Relaxed structures from a DFT study of these cases:
- an O vacancy with 2 N in place of 2 O beside it near the interface of amorphous SiO2 on amorphous InGaZnO4 (model 2)
- an O vacancy near the interface of amorphous SiO2 on amorphous InGaZnO4 (model 2)

They can include metastable forms and reference structures, such as a clean host or a free molecule. Learned potentials proposed many of the starting structures, and made any amorphous part.

A periodic cell (Ga20In20N2O147Si35Zn20, charge +2), relaxed in r2SCAN:
244
Lattice="11 0 0 0 11 0 0 0 26.7144" pbc="T T T"
In 8.255 5.571 -0.001
O 1.171 6.97 0.056
In 0.048 9.212 0.061
O 6.867 1.329 0.157
O 3.516 9.04 0.186
Zn 8.892 0.993 0.314
Zn 10.596 3.322 0.521
O 7.157 3.833 0.595
O 6.632 6.794 0.706
Zn 5.667 0.048 0.771
O 6.556 9.369 0.885
N 9.567 10.339 1.149
Ga 2.503 10.509 1.158
Zn 2.707 7.576 1.298
Zn 0.147 5.995 1.604
O 9.425 2.336 1.75
Zn 2.283 2.567 1.661
O 3.961 6.217 1.721
O 4.149 0.07 1.829
O 1.379 9.127 1.794
O 0.891 4.056 1.875
N 9.255 5.688 1.898
O 1.531 0.849 2.125
In 8.088 9.5 2.433
Zn 10.522 0.719 2.504
In 5.753 6.677 2.584
In 7.947 3.537 2.658
O 1.422 6.764 2.912
O 3.33 3.311 3.035
In 2.918 5.315 3.315
O 7.453 7.775 3.431
O 6.596 2.179 3.478
Ga 4.562 10.257 3.492
O 8.988 0.009 3.614
O 6.884 5.196 3.626
Ga 8.734 6.203 3.677
Ga 1.502 8.508 3.662
O 3.466 8.776 3.659
O 6.413 10.327 3.695
In 0.201 3.649 3.823
Zn 4.755 2.461 3.976
O 0.176 1.663 4.225
Zn 1.923 0.835 4.288
O 9.287 4.181 4.342
O 4.51 6.336 4.416
O 3.875 0.649 4.486
Ga 7.266 0.849 4.564
O 0.867 10.024 4.596
O 9.932 7.05 4.732
O 1.598 4.705 5.085
Zn 10.042 0.091 5.234
Zn 6.941 8.676 5.206
Ga 5.831 5.204 5.289
Ga 3.721 7.797 5.435
O 4.6 3.74 5.542
O 1.789 7.803 5.515
O 8.665 1.428 5.699
O 5.054 9.104 5.867
Ga 2.818 3.679 6.142
O 6.644 6.808 6.15
O 8.369 9.67 6.076
O 6.202 1.027 6.248
In 0.203 6.407 6.207
O 2.399 1.856 6.254
In 9.098 3.359 6.41
O 7.097 4.286 6.371
In 4.303 0.148 6.526
Ga 1.108 9.512 6.452
O 0.031 0.044 6.9
O 3.946 6.779 7.013
O 9.557 5.337 7.201
O 2.717 9.913 7.232
Zn 6.187 2.794 7.274
Ga 7.759 5.873 7.322
Zn 7.885 0.488 7.383
Ga 0.929 1.561 7.404
O 10.95 3.103 7.395
Zn 5.542 7.8 7.495
O 10.9 8.399 7.469
Ga 9.073 8.902 7.582
O 2.851 4.178 7.892
O 8.046 2.373 8.128
O 1.073 6.138 8.201
O 8.223 7.47 8.35
Ga 2.975 6.033 8.36
O 4.423 0.688 8.58
Zn 0.063 4.521 8.763
O 8.389 10.188 8.775
Zn 3.372 2.567 8.867
O 5.408 3.123 8.992
O 7.185 5.31 9.044
O 5.431 8.853 9.003
O 1.704 1.488 9.068
In 3.529 9.775 9.18
Ga 0.668 7.879 9.257
O 2.578 7.807 9.54
Ga 8.599 2.741 9.839
O 4.186 5.83 9.787
Ga 8.72 6.209 9.818
Ga 5.66 4.712 9.917
O 0.501 9.636 10.04
O 9.978 1.549 10.099
Zn 9.812 10.611 10.072
O 9.477 4.421 10.176
O 10.328 7.114 10.238
In 7.004 8.957 10.326
In 5.274 1.378 10.455
Ga 0.702 2.017 10.5
O 3.699 2.704 10.828
O 1.033 3.856 10.769
O 7.345 2.167 11.096
Ga 3.704 7.118 11.136
O 3.486 10.65 11.061
O 7.878 7.144 11.179
O 6.08 10.65 11.302
O 8.706 9.762 11.527
Ga 2.718 3.962 11.644
O 5.914 4.772 11.737
O 5.318 7.911 11.834
In 1.565 10.15 11.754
Zn 10.559 4.678 11.931
O 0.901 1.139 12.081
O 2.989 5.718 12.226
In 9.649 7.978 12.265
O 2.717 8.302 12.272
In 7.582 0.396 12.492
Zn 6.924 3.417 12.67
O 10.799 6.33 12.813
In 6.687 6.436 12.782
In 4.39 9.675 12.763
Zn 1.475 7.082 13.187
O 0.311 9.074 13.299
O 2.558 3.443 13.399
O 6.152 1.876 13.472
O 8.079 4.763 13.515
O 10.332 3.494 13.597
O 9.003 0.75 13.83
O 8.169 7.592 13.833
O 2.438 10.514 13.795
In 0.928 2.117 13.889
O 5.647 10.507 14.156
In 3.45 5.08 14.271
O 5.259 6.239 14.393
Si 1.138 9.872 14.491
Si 9.162 4.121 14.573
Si 5.603 1.02 14.752
O 0.167 0.089 14.99
Si 9.522 0.005 15.137
O 2.163 6.524 15.067
O 4.132 1.524 15.214
O 8.954 9.519 15.315
O 8.287 3.041 15.406
Si 8.165 8.124 15.365
O 4.021 8.25 15.625
O 1.626 2.494 15.722
O 9.833 5.038 15.748
Si 5.288 7.241 15.708
O 6.596 8.146 15.795
O 1.435 8.933 15.76
O 6.588 1.18 16.038
Si 3.148 2.401 16.135
O 3.869 3.97 16.145
Si 2.514 7.777 16.062
O 9.183 0.808 16.484
Si 7.98 1.881 16.484
O 8.878 7.266 16.513
O 5.073 6.212 16.941
Si 9.376 5.849 17.084
Si 4.633 4.736 17.421
O 2.525 7.502 17.637
O 3.143 1.903 17.657
O 5.896 3.879 17.86
O 8.192 5.093 17.892
O 7.981 2.445 17.992
O 10.533 6.147 18.173
O 0.723 0.725 18.422
Si 7.382 3.842 18.509
O 3.602 4.814 18.635
Si 1.997 1.722 18.777
O 1.371 3.142 19.233
Si 2.549 7.886 19.21
O 9.854 9.712 19.297
O 2.957 9.422 19.481
Si 10.831 0.004 19.584
Si 10.832 6.503 19.731
O 1.106 7.488 19.797
O 2.873 1.049 19.968
O 3.623 7.007 20.02
O 7.35 3.849 20.12
Si 3.761 5.413 20.14
O 9.874 1.074 20.366
O 0.095 5.092 20.509
O 9.669 7.366 20.483
Si 2.537 10.579 20.542
Si 1.233 3.94 20.633
Si 9.275 8.93 20.641
O 5.213 5.18 20.731
O 0.938 10.497 20.672
O 2.622 4.69 21.02
O 7.683 8.98 21.026
Si 6.471 4.42 21.354
Si 9.364 0.531 21.813
O 0.971 2.8 21.759
O 9.8 9.922 21.88
O 7.746 0.472 21.966
O 3.186 10.461 21.994
O 7.324 5.483 22.198
O 5.888 3.228 22.284
Si 7.226 9.943 22.276
O 5.636 9.812 22.39
O 10.02 1.464 22.954
Si 4.382 10.575 23.042
Si 0.454 2.193 23.145
O 4.859 1.07 23.421
O 9.566 4.881 23.378
O 8.846 7.323 23.447
Si 8.23 5.813 23.481
Si 5.291 2.603 23.625
O 7.819 9.643 23.78
O 1.368 1.138 24.006
O 3.922 3.335 24.19
O 0.483 3.406 24.212
O 0.847 5.965 24.349
Si 8.842 8.585 24.45
O 3.854 9.882 24.408
Si 10.728 4.792 24.467
O 6.41 2.788 24.8
O 7.455 5.564 24.853
O 3.039 7.352 24.93
O 10.296 9.096 24.905
O 5.514 8.19 25.413
Si 3.946 8.62 25.394
Si 1.949 6.29 25.477
Si 1.161 1.205 25.617
Si 3.408 3.465 25.708
O 8.155 8.121 25.894
O 10.167 4.762 26.005
O 2.697 4.898 25.952
O 10.704 1.649 26.17
O 2.301 2.314 26.239
O 1.538 10.755 26.258
Si 6.282 2.808 26.413
Si 6.658 8.139 26.529
O 4.672 3.088 26.701

A periodic cell (Ga20In20N2O147Si35Zn20, charge +3, net moment 1 μB), relaxed in r2SCAN:
244
Lattice="11 0 0 0 11 0 0 0 26.7144" pbc="T T T"
O 4.679 3.076 0.02
O 1.212 6.993 0.031
O 6.857 1.302 0.209
O 3.518 9.037 0.177
Zn 8.915 0.894 0.328
Zn 10.569 3.28 0.483
O 7.171 3.817 0.618
Zn 5.622 0.005 0.747
O 6.691 6.789 0.696
O 6.543 9.344 0.886
N 9.428 10.069 0.883
Ga 2.448 10.532 1.193
Zn 2.768 7.598 1.317
Zn 0.236 6.034 1.558
O 9.366 2.307 1.709
Zn 2.224 2.599 1.659
O 4.008 6.215 1.732
O 4.112 0.071 1.829
O 0.79 4.081 1.848
N 9.308 5.913 1.833
O 1.353 9.127 1.79
O 1.467 0.883 2.154
In 8.081 9.474 2.437
In 5.803 6.681 2.575
Zn 10.516 0.958 2.679
In 7.859 3.417 2.687
O 1.481 6.763 2.91
O 3.227 3.325 3.079
In 2.993 5.357 3.366
O 8.964 0.023 3.508
O 6.506 2.107 3.482
O 7.495 7.736 3.452
Ga 4.553 10.258 3.483
O 6.904 5.161 3.6
Ga 8.758 6.156 3.714
Ga 1.5 8.518 3.661
O 3.465 8.774 3.661
O 6.402 10.272 3.717
In 0.283 3.749 3.872
Zn 4.68 2.451 3.991
O 9.289 4.206 4.194
Zn 1.903 0.843 4.308
O 0.216 1.791 4.372
O 4.578 6.373 4.429
O 3.854 0.639 4.485
Ga 7.267 0.805 4.558
O 0.871 10.038 4.593
O 9.994 7.01 4.718
O 1.64 4.771 5.149
Zn 9.998 0.005 5.226
Zn 6.944 8.669 5.219
Ga 5.865 5.204 5.298
Ga 3.729 7.817 5.446
O 4.595 3.772 5.52
O 1.797 7.82 5.522
O 8.659 1.425 5.66
O 5.069 9.092 5.9
O 8.411 9.643 6.076
O 6.208 1.004 6.248
Ga 2.839 3.69 6.182
In 0.236 6.421 6.239
O 6.69 6.797 6.188
O 2.465 1.858 6.316
In 9.138 3.306 6.385
O 7.136 4.266 6.353
In 4.304 0.16 6.527
Ga 1.122 9.521 6.458
O 0.026 0.014 6.92
O 3.939 6.761 7.007
O 9.6 5.277 7.143
O 2.735 9.912 7.236
Zn 6.233 2.772 7.274
Ga 7.821 5.842 7.328
Zn 7.903 0.476 7.362
Ga 0.945 1.516 7.398
O 10.98 3.066 7.402
Zn 5.539 7.766 7.499
O 10.938 8.389 7.51
Ga 9.111 8.901 7.594
O 2.83 4.188 7.93
O 8.085 2.347 8.12
O 1.067 6.143 8.265
Ga 2.979 6.038 8.374
O 8.39 7.406 8.381
O 4.456 0.674 8.585
Zn 0.126 4.467 8.753
O 8.374 10.162 8.781
Zn 3.36 2.546 8.858
O 5.421 3.126 8.97
O 7.194 5.326 9.046
O 5.441 8.8 9.021
O 1.711 1.424 9.074
In 3.566 9.784 9.174
Ga 0.698 7.872 9.288
O 2.596 7.827 9.548
Ga 8.592 2.728 9.826
O 4.203 5.844 9.787
Ga 5.662 4.704 9.894
Ga 8.719 6.183 9.868
O 9.978 1.556 10.127
O 0.429 9.589 10.11
Zn 9.787 10.637 10.069
O 9.469 4.412 10.178
In 6.994 8.987 10.339
In 5.289 1.415 10.428
O 10.395 7.07 10.383
Ga 0.722 1.981 10.49
O 1.03 3.83 10.747
O 3.702 2.716 10.823
O 7.342 2.179 11.098
Ga 3.739 7.125 11.131
O 3.477 10.655 11.055
O 7.907 7.178 11.199
O 6.059 10.675 11.3
O 8.671 9.813 11.547
Ga 2.718 3.968 11.63
O 5.927 4.793 11.716
In 1.576 10.148 11.75
O 5.346 7.924 11.849
Zn 10.513 4.52 11.91
O 0.888 1.123 12.088
O 2.98 5.731 12.217
In 9.603 8.086 12.304
O 2.747 8.316 12.254
In 7.538 0.431 12.518
O 10.857 6.329 12.537
Zn 6.907 3.431 12.657
In 4.404 9.7 12.748
In 6.693 6.436 12.784
Zn 1.527 7.101 13.155
O 0.328 8.98 13.328
O 2.527 3.458 13.385
O 6.135 1.914 13.489
O 8.098 4.75 13.496
O 10.355 3.518 13.617
O 8.992 0.764 13.828
O 2.417 10.496 13.789
In 0.945 2.094 13.893
O 8.232 7.521 13.861
O 5.66 10.534 14.141
In 3.442 5.067 14.271
O 5.253 6.217 14.379
Si 1.131 9.849 14.503
Si 9.155 4.12 14.585
Si 5.593 1.04 14.76
O 0.148 0.066 14.961
O 2.124 6.534 15.024
Si 9.506 0.002 15.126
O 4.114 1.52 15.216
O 8.944 9.508 15.27
O 8.308 3.034 15.423
Si 8.165 8.11 15.379
O 4.005 8.224 15.601
O 1.617 2.488 15.725
O 9.812 5.088 15.724
Si 5.28 7.225 15.691
O 6.582 8.142 15.738
O 1.431 8.935 15.784
O 6.581 1.189 16.041
Si 3.139 2.4 16.146
O 3.86 3.97 16.14
Si 2.501 7.764 16.058
O 9.172 0.782 16.484
Si 7.981 1.867 16.494
O 8.845 7.282 16.563
O 5.078 6.205 16.929
Si 9.369 5.855 17.099
Si 4.639 4.728 17.418
O 2.527 7.467 17.625
O 3.145 1.911 17.666
O 5.909 3.87 17.828
O 8.209 5.068 17.903
O 7.987 2.424 17.999
O 10.547 6.145 18.162
O 0.732 0.722 18.413
Si 7.383 3.821 18.509
O 3.613 4.798 18.632
Si 2 1.717 18.788
O 1.369 3.132 19.247
Si 2.558 7.871 19.202
O 9.855 9.714 19.274
O 2.963 9.41 19.461
Si 10.838 10.998 19.574
Si 10.837 6.499 19.727
O 1.119 7.472 19.794
O 2.879 1.036 19.971
O 3.642 6.998 20.003
O 7.328 3.804 20.115
Si 3.761 5.404 20.138
O 9.892 1.075 20.36
O 0.083 5.087 20.506
O 9.67 7.367 20.46
Si 2.543 10.56 20.533
Si 1.226 3.941 20.639
Si 9.272 8.93 20.616
O 5.206 5.151 20.736
O 0.944 10.476 20.656
O 2.612 4.699 21.017
O 7.681 8.983 20.998
Si 6.463 4.388 21.351
Si 9.37 0.526 21.8
O 0.972 2.815 21.781
O 7.751 0.474 21.945
O 9.8 9.916 21.857
O 3.188 10.438 21.986
O 7.342 5.454 22.157
O 5.894 3.215 22.31
Si 7.231 9.944 22.253
O 5.643 9.809 22.378
O 10.027 1.445 22.954
Si 4.386 10.561 23.033
Si 0.452 2.183 23.153
O 4.854 1.056 23.427
O 9.575 4.877 23.38
Si 8.226 5.797 23.444
O 8.815 7.309 23.396
Si 5.297 2.582 23.644
O 7.834 9.644 23.755
O 1.377 1.132 24.013
O 3.933 3.319 24.218
O 0.462 3.378 24.245
O 0.869 5.937 24.353
Si 8.861 8.571 24.394
O 3.865 9.868 24.403
Si 10.732 4.782 24.469
O 6.414 2.751 24.83
O 7.432 5.538 24.808
O 10.34 9.027 24.799
O 3.07 7.333 24.912
O 5.528 8.174 25.412
Si 3.962 8.61 25.39
Si 1.986 6.276 25.46
Si 1.166 1.192 25.621
Si 3.421 3.452 25.734
O 8.176 8.118 25.853
O 10.163 4.768 26.013
O 2.713 4.889 25.978
O 10.703 1.607 26.186
O 2.295 2.311 26.262
O 1.549 10.744 26.262
Si 6.286 2.774 26.442
Si 6.687 8.135 26.509
In 8.238 5.539 26.652
In 0.121 9.11 26.657

A periodic cell (Ga20In20N2O147Si35Zn20, charge +4), relaxed in r2SCAN:
244
Lattice="11 0 0 0 11 0 0 0 26.7144" pbc="T T T"
O 1.154 6.986 0.039
In 0.078 9.151 0.03
O 6.876 1.324 0.159
O 3.482 9.026 0.159
Zn 8.892 0.921 0.328
Zn 10.515 3.314 0.503
O 7.168 3.824 0.617
Zn 5.622 0.05 0.653
O 6.604 6.781 0.711
O 6.398 9.322 0.814
N 9.407 10.117 1.16
Ga 2.527 10.528 1.164
Zn 2.699 7.589 1.287
Zn 2.304 2.701 1.581
Zn 0.145 6.032 1.575
O 3.91 6.202 1.743
O 4.193 0.036 1.827
O 9.374 2.265 1.763
O 0.79 4.072 1.843
O 1.376 9.174 1.802
N 9.248 5.84 1.871
O 1.694 0.949 2.156
In 7.87 9.327 2.348
Zn 10.793 1.093 2.528
In 5.721 6.611 2.577
O 9.782 10.455 2.584
In 7.899 3.479 2.672
O 1.383 6.808 2.929
O 3.153 3.391 3.117
In 2.904 5.426 3.414
O 6.455 2.209 3.452
O 7.367 7.729 3.5
Ga 4.609 10.259 3.488
O 6.879 5.16 3.621
Ga 8.73 6.167 3.695
Ga 1.488 8.578 3.659
O 3.469 8.816 3.675
O 6.52 10.388 3.668
Zn 4.634 2.544 3.942
In 0.284 3.76 3.864
O 9.3 4.184 4.248
Zn 2.006 0.886 4.312
O 0.263 1.774 4.33
O 4.537 6.38 4.442
O 3.967 0.665 4.499
O 0.87 10.099 4.628
Ga 7.011 0.948 4.651
O 9.858 7.04 4.799
Zn 10.162 0.149 5.201
O 1.608 4.785 5.173
O 8.675 1.367 5.297
Ga 5.841 5.195 5.302
Zn 6.978 8.633 5.291
O 4.578 3.779 5.533
O 1.782 7.851 5.499
Ga 3.728 7.855 5.457
O 5.098 9.136 5.853
O 8.417 9.694 6.082
Ga 2.825 3.697 6.195
In 0.215 6.435 6.224
O 6.651 6.755 6.195
O 6.209 1.03 6.342
O 2.471 1.847 6.292
In 9.131 3.255 6.299
O 7.139 4.219 6.325
Ga 1.117 9.527 6.486
In 4.278 0.173 6.57
O 0.037 0.039 6.959
O 3.918 6.808 7.018
O 9.599 5.239 7.132
O 10.978 3.058 7.311
Ga 7.823 5.8 7.304
O 2.744 9.889 7.252
Zn 7.916 0.377 7.356
Ga 0.969 1.534 7.427
Zn 6.264 2.803 7.351
Zn 5.548 7.736 7.532
O 10.93 8.383 7.485
Ga 9.107 8.864 7.589
O 2.868 4.184 7.94
O 8.137 2.261 8.033
O 1.069 6.123 8.219
O 8.31 7.383 8.316
Ga 2.977 6.048 8.392
O 4.442 0.672 8.623
Zn 0.02 4.495 8.671
O 8.4 10.113 8.796
Zn 3.409 2.568 8.902
O 5.412 3.115 9.012
O 7.217 5.245 9.023
O 5.465 8.834 9.003
O 1.75 1.505 9.085
In 3.562 9.743 9.208
Ga 0.686 7.856 9.285
O 2.59 7.781 9.556
Ga 8.628 2.686 9.784
O 4.233 5.848 9.786
Ga 8.729 6.172 9.831
Ga 5.686 4.712 9.932
O 10.019 1.515 10.055
O 9.506 4.378 10.126
O 0.514 9.609 10.059
Zn 9.822 10.583 10.084
O 10.338 7.096 10.271
In 7.001 8.94 10.371
In 5.295 1.354 10.503
Ga 0.724 1.999 10.517
O 1.058 3.823 10.807
O 3.735 2.697 10.858
O 7.372 2.143 11.053
O 3.504 10.609 11.09
Ga 3.74 7.088 11.168
O 7.886 7.118 11.177
O 6.095 10.629 11.329
O 8.717 9.75 11.548
Ga 2.729 3.939 11.681
O 5.943 4.758 11.741
In 1.578 10.124 11.774
Zn 10.568 4.615 11.92
O 5.344 7.903 11.859
O 0.908 1.108 12.09
O 3.016 5.692 12.251
In 9.649 7.981 12.286
O 2.736 8.269 12.285
In 7.587 0.372 12.532
Zn 6.969 3.396 12.65
O 10.853 6.315 12.72
In 6.711 6.41 12.809
In 4.399 9.649 12.82
Zn 1.499 7.075 13.223
O 0.341 9.019 13.325
O 2.587 3.411 13.431
O 6.158 1.874 13.453
O 8.126 4.747 13.476
O 10.371 3.5 13.603
O 9.046 0.776 13.812
O 8.21 7.555 13.845
O 2.455 10.48 13.805
In 0.933 2.087 13.899
O 5.69 10.514 14.159
In 3.47 5.061 14.309
O 5.277 6.218 14.402
Si 1.155 9.848 14.515
Si 9.188 4.125 14.572
Si 5.622 1.03 14.756
O 0.184 0.078 14.98
Si 9.535 0.017 15.128
O 2.169 6.521 15.072
O 4.145 1.511 15.219
O 8.943 9.537 15.265
O 8.314 3.048 15.399
Si 8.185 8.126 15.37
O 4.034 8.233 15.615
O 1.647 2.505 15.717
O 9.841 5.075 15.723
Si 5.305 7.225 15.717
O 6.613 8.131 15.78
O 1.45 8.923 15.788
O 6.611 1.204 16.03
Si 3.17 2.391 16.149
Si 2.533 7.768 16.086
O 3.891 3.953 16.161
O 9.201 0.814 16.476
Si 8.005 1.895 16.49
O 8.918 7.301 16.525
O 5.081 6.2 16.948
Si 9.387 5.864 17.082
Si 4.641 4.729 17.447
O 3.123 1.883 17.662
O 2.555 7.495 17.655
O 5.9 3.873 17.892
O 8.182 5.109 17.853
O 8.008 2.465 17.991
O 10.542 6.125 18.177
O 0.709 0.712 18.419
Si 7.4 3.859 18.511
O 3.584 4.81 18.635
Si 1.977 1.709 18.79
Si 2.551 7.875 19.236
O 1.351 3.125 19.251
O 9.836 9.701 19.286
O 2.957 9.41 19.516
Si 10.812 10.992 19.578
Si 10.829 6.493 19.736
O 1.097 7.485 19.796
O 2.856 1.038 19.978
O 7.395 3.881 20.122
Si 3.748 5.394 20.149
O 3.612 6.988 20.051
O 9.857 1.064 20.361
O 0.09 5.089 20.525
O 9.654 7.352 20.475
Si 1.22 3.93 20.646
Si 9.252 8.913 20.623
Si 2.516 10.572 20.559
O 5.208 5.144 20.71
O 0.915 10.489 20.674
O 2.618 4.662 21.032
O 7.658 8.961 21.003
Si 6.483 4.429 21.342
Si 9.336 0.513 21.799
O 0.947 2.807 21.791
O 7.718 0.459 21.945
O 9.769 9.903 21.871
O 3.139 10.483 22.028
O 7.291 5.522 22.195
Si 7.189 9.931 22.239
O 5.931 3.229 22.285
O 5.597 9.814 22.351
O 9.99 1.431 22.958
Si 4.37 10.592 23.032
Si 0.413 2.171 23.151
O 4.871 1.079 23.421
O 9.507 4.849 23.391
Si 8.198 5.822 23.477
O 8.859 7.311 23.471
Si 5.312 2.609 23.611
O 7.761 9.623 23.754
O 1.335 1.124 24.026
O 3.941 3.348 24.176
O 0.405 3.357 24.259
O 0.797 5.929 24.348
Si 8.802 8.597 24.437
O 3.875 9.918 24.427
Si 10.674 4.763 24.468
O 6.418 2.795 24.808
O 7.41 5.582 24.854
O 2.943 7.391 24.868
O 10.226 9.16 24.924
Si 1.916 6.29 25.442
O 5.431 8.078 25.36
Si 3.895 8.614 25.354
Si 1.15 1.207 25.63
Si 3.416 3.486 25.682
O 2.703 4.922 25.933
O 8.086 8.128 25.875
O 10.122 4.762 26.017
O 2.286 2.347 26.228
O 10.691 1.599 26.252
O 1.53 10.768 26.294
Si 6.287 2.809 26.414
Si 6.576 8.084 26.465
O 4.668 3.096 26.703
In 8.232 5.585 26.698

A periodic cell (Ga20In20N2O147Si35Zn20, charge +3, net moment 1 μB), relaxed in r2SCAN:
244
Lattice="11 0 0 0 11 0 0 0 26.7144" pbc="T T T"
O 4.708 3.292 0.002
O 1.284 6.989 0.011
O 3.397 8.977 0.21
O 6.877 1.624 0.331
In 10.777 8.648 0.345
Zn 8.848 1.017 0.373
Zn 10.486 3.356 0.443
O 7.202 4.161 0.61
O 6.433 9.738 0.556
O 6.63 7.23 0.904
Zn 5.624 0.435 1.066
Ga 2.42 10.45 1.23
Zn 0.304 5.94 1.385
N 9.599 7.029 1.396
Zn 2.795 7.624 1.494
N 9.143 10.364 1.518
Zn 2.306 2.679 1.589
O 3.931 6.076 1.681
O 9.332 2.399 1.76
O 0.781 4.051 1.809
O 1.155 9.144 1.876
O 4.104 10.915 1.955
O 1.65 0.956 2.215
In 7.65 9.044 2.183
Zn 10.791 1.315 2.495
In 7.743 3.453 2.642
In 5.701 6.425 2.588
O 9.769 10.659 2.669
O 1.426 6.659 2.886
O 3.167 3.284 3.163
O 6.425 1.947 3.311
Ga 9.249 6.713 3.277
O 9.268 4.824 3.403
In 2.924 5.312 3.359
O 6.348 4.721 3.521
O 3.31 8.629 3.49
O 7.462 7.497 3.557
Ga 4.489 10.062 3.642
O 6.489 10.19 3.616
Ga 1.165 8.407 3.724
In 0.11 3.985 3.846
Zn 4.686 2.473 3.951
Zn 1.971 0.972 4.259
O 0.213 1.998 4.349
O 3.906 0.63 4.514
O 4.463 6.294 4.47
O 10.413 7.512 4.457
Ga 7.025 0.745 4.568
O 0.871 10.145 4.644
Zn 10.229 0.229 5.103
O 8.683 1.375 5.09
O 1.584 4.781 5.181
Ga 5.763 5.065 5.281
Zn 6.813 8.512 5.312
Ga 3.697 7.763 5.443
O 4.921 9.194 5.523
O 1.806 7.865 5.555
O 4.562 3.634 5.674
O 6.581 6.628 6.141
O 8.224 9.604 6.131
Ga 2.755 3.67 6.212
O 7.195 4.052 6.234
In 0.26 6.47 6.185
O 6.212 0.913 6.267
O 2.388 1.834 6.335
O 9.63 5.095 6.29
In 9.139 2.981 6.422
In 4.205 0.189 6.542
Ga 1.116 9.579 6.471
O 10.948 0.065 6.939
Ga 7.958 5.679 6.967
O 3.914 6.787 7.058
Zn 6.18 2.713 7.25
O 2.704 9.937 7.304
Zn 7.671 0.148 7.449
Ga 0.929 1.489 7.499
O 10.966 8.423 7.46
Ga 9.12 8.801 7.523
O 10.888 3.003 7.552
O 8.057 2.057 8.048
O 2.742 4.171 7.978
Zn 5.633 7.051 7.958
O 8.748 7.059 7.969
O 0.975 6.104 8.213
Ga 2.896 6.055 8.388
O 4.514 0.614 8.592
O 6.981 5.543 8.77
O 8.355 9.899 8.834
Zn 3.378 2.541 8.889
Zn 0.265 4.393 8.873
O 5.539 8.702 8.89
O 5.447 3.092 8.96
O 1.738 1.436 9.133
In 3.663 9.651 9.161
Ga 0.625 7.857 9.275
O 2.539 7.738 9.552
O 4.263 5.887 9.716
Ga 8.706 6.169 9.682
Ga 8.604 2.596 9.761
Ga 5.683 4.683 9.852
O 9.374 4.359 9.957
O 9.974 1.436 10.104
O 0.433 9.574 10.087
Zn 9.734 10.508 10.127
O 10.302 7.056 10.25
In 6.918 8.919 10.424
In 5.303 1.378 10.459
Ga 0.684 1.91 10.542
O 3.726 2.692 10.829
O 0.976 3.785 10.773
O 3.484 10.52 11.037
O 7.357 2.103 11.055
O 7.843 7.072 11.054
Ga 3.7 7.061 11.166
O 6.044 10.638 11.313
O 6.008 4.729 11.642
O 8.641 9.7 11.597
Ga 2.692 3.878 11.67
In 1.57 10.077 11.742
O 5.322 7.893 11.835
Zn 10.544 4.646 11.948
O 0.92 1.075 12.121
O 3.025 5.628 12.193
In 9.65 7.91 12.219
O 2.717 8.217 12.308
In 7.522 0.324 12.573
Zn 6.983 3.373 12.624
In 6.705 6.378 12.744
O 10.785 6.279 12.831
In 4.35 9.632 12.823
Zn 1.437 7.057 13.243
O 0.311 9.022 13.294
O 2.507 3.406 13.42
O 6.13 1.897 13.467
O 8.111 4.735 13.474
O 10.334 3.456 13.592
O 9.008 0.771 13.812
O 8.163 7.556 13.772
O 2.442 10.458 13.793
In 0.902 2.066 13.932
O 5.682 10.527 14.127
In 3.428 5.036 14.284
O 5.255 6.183 14.341
Si 1.129 9.83 14.486
Si 9.175 4.107 14.569
Si 5.598 1.038 14.757
O 0.155 0.051 14.975
Si 9.505 0 15.118
O 2.16 6.486 15.097
O 4.117 1.49 15.228
O 8.903 9.522 15.239
Si 8.162 8.101 15.306
O 8.286 3.042 15.401
O 4.025 8.219 15.542
O 9.85 5.03 15.733
Si 5.286 7.196 15.651
O 6.593 8.1 15.729
O 1.622 2.449 15.754
O 1.431 8.897 15.754
O 6.585 1.198 16.036
O 3.872 3.94 16.148
Si 2.534 7.763 16.062
Si 3.145 2.375 16.164
O 9.171 0.798 16.471
Si 7.982 1.889 16.492
O 8.906 7.269 16.45
O 5.057 6.188 16.894
Si 9.386 5.859 17.061
Si 4.625 4.726 17.427
O 2.603 7.559 17.642
O 3.163 1.921 17.697
O 8.18 5.115 17.843
O 5.892 3.892 17.896
O 7.987 2.469 17.993
O 10.523 6.166 18.167
O 0.767 0.722 18.447
Si 7.394 3.873 18.512
O 3.583 4.835 18.628
Si 2.022 1.731 18.825
Si 2.582 7.915 19.228
O 1.371 3.132 19.3
O 9.879 9.74 19.315
O 3.001 9.439 19.544
Si 10.873 0.015 19.614
Si 10.844 6.53 19.723
O 1.119 7.514 19.76
O 2.905 1.068 20.014
O 3.636 7.013 20.037
O 7.409 3.928 20.125
Si 3.762 5.419 20.142
O 9.929 1.108 20.382
O 0.108 5.127 20.511
O 9.688 7.393 20.489
Si 2.572 10.601 20.598
Si 1.233 3.966 20.679
O 5.22 5.161 20.704
Si 9.289 8.955 20.653
O 0.972 10.505 20.709
O 2.633 4.705 21.04
O 7.695 9.001 21.035
Si 6.507 4.482 21.355
Si 9.373 0.564 21.809
O 7.749 0.514 21.9
O 0.952 2.888 21.861
O 9.811 9.954 21.889
O 3.217 10.525 22.057
O 7.29 5.602 22.206
O 5.983 3.284 22.312
Si 7.232 9.996 22.257
O 5.65 9.827 22.433
O 9.999 1.478 22.982
Si 4.425 10.638 23.095
Si 0.41 2.234 23.217
O 4.991 1.113 23.438
O 9.482 4.929 23.417
Si 8.184 5.916 23.502
O 8.873 7.404 23.492
Si 5.377 2.655 23.645
O 7.865 9.766 23.762
O 1.341 1.203 24.083
O 3.976 3.34 24.183
O 0.341 3.418 24.321
O 0.775 5.995 24.328
Si 10.649 4.846 24.495
Si 8.821 8.685 24.475
O 3.88 10.021 24.493
O 2.894 7.505 24.733
O 6.473 2.909 24.841
O 7.41 5.692 24.887
O 10.197 9.149 25.171
Si 1.953 6.367 25.366
O 5.318 8.083 25.375
Si 3.798 8.687 25.382
Si 1.186 1.216 25.701
Si 3.44 3.556 25.68
O 2.749 5.003 25.813
O 7.958 8.208 25.813
O 10.102 4.88 26.056
O 10.71 1.621 26.312
O 2.315 2.433 26.261
O 1.604 10.824 26.344
Si 6.334 3.069 26.443
Si 6.464 8.359 26.423
In 8.302 5.982 26.691
